Relaxed crystal structures

Mn2Au (I4/mmm), relaxed in r2SCAN:
{"group": "I4/mmm", "cell": {"a": 3.324, "c": 8.479}, "sites": [["Au", "2a", 0, 0, 0], ["Mn", "4e", 0, 0, 0.3316]]}
